Relaxed structures: Pnma NaMgF3(001) on Pnma K2SO4(001)

1 cell of NaMgF3(001) on 1 of K2SO4(001), with [100] along [010]; the film is strained by +4.3% and −2.4% in the plane and −1.0% along its normal. The learned potential PET-MAD placed the film on the substrate, for up to three pairs of terminations. DFT then relaxed up to 6 Å on each side of the interface, with the rest of the substrate held and the rest of the film rigid, and the same atoms of each slab alone.

The interface (42 F, 16 K, 14 Mg, 14 Na, 32 O and 8 S atoms), relaxed in r2SCAN+rVV10:
126
Lattice="5.6761 0 0 0 7.3753 0 0 0 51.2" pbc="T T F"
K 1.416 7.102 6.646
O 3.039 5.116 7.078
O 5.466 5.112 7.08
O 4.255 7.163 7.587
K 4.254 2.576 7.72
S 4.253 5.678 7.709
O 1.417 2.078 7.878
O 4.251 5.277 9.149
S 1.418 1.684 9.309
O 1.42 0.212 9.446
K 1.415 4.898 9.434
O 0.209 2.248 9.969
O 2.625 2.251 9.968
K 4.256 0.11 10.554
K 4.256 3.792 11.517
O 0.211 5.925 12.048
O 2.627 5.925 12.048
K 1.419 1.252 12.63
O 1.419 3.933 12.693
S 1.419 5.407 12.73
O 4.257 1.478 12.919
O 1.419 5.897 14.132
S 4.257 1.969 14.32
O 4.257 3.442 14.358
K 4.257 6.123 14.42
O 3.049 1.45 15.002
O 5.465 1.45 15.002
K 1.419 3.598 15.527
K 1.419 7.286 16.484
O 3.049 5.138 17.009
O 5.465 5.138 17.009
K 4.257 2.436 17.591
S 4.257 5.656 17.691
O 4.257 7.13 17.654
O 1.419 2.209 17.88
O 4.257 5.166 19.092
O 1.419 0.246 19.319
S 1.419 1.719 19.281
K 1.419 4.94 19.381
O 0.211 2.238 19.963
O 2.627 2.238 19.963
K 4.258 0.071 20.443
K 4.244 3.8 21.662
O 2.594 6.027 21.903
O 0.169 6.067 22.063
K 1.449 1.242 22.354
O 1.382 4.006 22.429
S 1.415 5.474 22.633
O 3.504 1.87 23.664
O 1.523 5.83 24.058
O 0.072 1.542 24.421
K 4.269 6.417 24.577
S 4.48 2.209 24.733
O 4.63 3.685 24.808
K 1.722 3.427 25.244
O 3.983 1.715 26.04
F 1.256 1.558 27.075
F 1.224 4.95 27.212
F 3.298 6.783 27.285
Mg 2.993 1.31 27.84
Na 0.242 6.98 27.76
Na 5.576 3.155 27.892
F 3.246 3.253 28.244
Mg 2.886 5.137 28.176
F 4.691 1.075 28.972
F 4.687 5.377 29.039
F 1.953 0.962 29.538
F 1.951 5.459 29.782
F 0.457 3.205 30.049
Mg 0.25 1.348 30.563
Na 2.75 3.155 30.639
Mg 0.204 5.04 30.636
Na 3.434 6.982 30.583
F 5.668 6.895 31.128
F 4.233 1.717 31.643
F 4.214 4.627 31.662
F 1.398 1.719 32.155
F 1.337 4.649 32.237
F 2.853 6.868 32.71
Mg 3.047 1.336 33.241
Na 5.537 3.181 33.155
Mg 3.045 5.024 33.241
Na 0.556 6.868 33.326
F 3.24 3.18 33.771
F 4.721 0.955 34.279
F 4.721 5.405 34.279
F 1.883 0.956 34.812
F 1.882 5.405 34.81
F 0.403 3.18 35.318
Mg 0.208 1.336 35.85
Mg 0.207 5.024 35.848
Na 3.394 6.868 35.763
Na 2.699 3.18 35.935
F 0.013 6.867 36.379
F 4.21 1.717 36.886
F 4.209 4.643 36.888
F 1.371 1.715 37.42
F 1.372 4.645 37.418
F 2.853 6.868 37.926
Na 5.537 3.181 38.371
Mg 3.047 1.336 38.457
Mg 3.045 5.024 38.457
Na 0.556 6.868 38.543
F 3.24 3.18 38.988
F 4.721 0.955 39.495
F 4.721 5.405 39.495
F 1.854 0.956 40.034
F 1.853 5.405 40.032
F 0.392 3.181 40.596
Na 3.346 6.867 40.992
Mg 0.185 1.333 41.106
Na 2.645 3.18 41.117
Mg 0.184 5.029 41.107
F 5.632 6.868 41.658
F 4.093 1.659 41.997
F 4.092 4.704 41.999
F 1.399 1.606 42.701
F 1.4 4.758 42.7
Mg 3.183 1.406 43.666
Mg 3.182 4.956 43.667
F 2.726 6.869 43.779
Na 0.336 6.87 43.88
Na 0.319 3.183 44.108
F 2.739 3.181 44.343
F 4.852 1.281 44.57
F 4.85 5.084 44.569

The strained slab of Pnma NaMgF3(001) alone (42 F, 14 Mg and 14 Na atoms), relaxed in r2SCAN+rVV10:
70
Lattice="5.6761 0 0 0 7.3753 0 0 0 30.72" pbc="T T F"
F 1.238 1.385 6.646
F 1.237 4.962 6.647
F 3.349 6.862 6.857
Na 0.092 6.862 7.096
Na 0.078 3.173 7.313
Mg 2.909 1.259 7.533
F 3.36 3.175 7.453
Mg 2.909 5.089 7.533
F 4.686 1.056 8.507
F 4.685 5.294 8.509
F 2 1.004 9.21
F 1.999 5.345 9.21
F 0.462 3.174 9.541
Mg 0.228 1.334 10.094
Mg 0.227 5.015 10.094
Na 3.446 6.86 10.088
Na 2.735 3.174 10.212
F 0.015 6.862 10.615
F 4.232 1.714 11.169
F 4.231 4.635 11.169
F 1.361 1.714 11.714
F 1.36 4.635 11.714
F 2.85 6.862 12.219
Mg 3.044 1.33 12.75
Na 5.535 3.175 12.664
Mg 3.043 5.018 12.75
Na 0.554 6.862 12.835
F 3.238 3.174 13.28
F 4.719 0.949 13.788
F 4.718 5.399 13.787
F 1.881 0.95 14.32
F 1.879 5.399 14.318
F 0.4 3.174 14.827
Na 3.392 6.862 15.271
Mg 0.206 1.33 15.358
Na 2.697 3.174 15.443
Mg 0.204 5.018 15.357
F 0.011 6.861 15.888
F 4.207 1.711 16.395
F 4.207 4.636 16.397
F 1.369 1.709 16.929
F 1.369 4.639 16.927
F 2.85 6.862 17.435
Na 5.535 3.175 17.88
Mg 3.044 1.33 17.966
Mg 3.043 5.018 17.966
Na 0.554 6.862 18.051
F 3.238 3.174 18.496
F 4.719 0.949 19.004
F 4.718 5.399 19.004
F 1.851 0.95 19.543
F 1.85 5.399 19.541
F 0.39 3.175 20.105
Na 3.343 6.86 20.501
Mg 0.182 1.327 20.615
Na 2.643 3.174 20.626
Mg 0.181 5.023 20.616
F 5.63 6.862 21.167
F 4.09 1.653 21.506
F 4.089 4.697 21.508
F 1.396 1.6 22.21
F 1.398 4.752 22.209
Mg 3.18 1.4 23.174
Mg 3.179 4.95 23.176
F 2.723 6.863 23.288
Na 0.333 6.864 23.388
Na 0.317 3.176 23.616
F 2.736 3.175 23.852
F 4.85 1.275 24.079
F 4.848 5.077 24.078
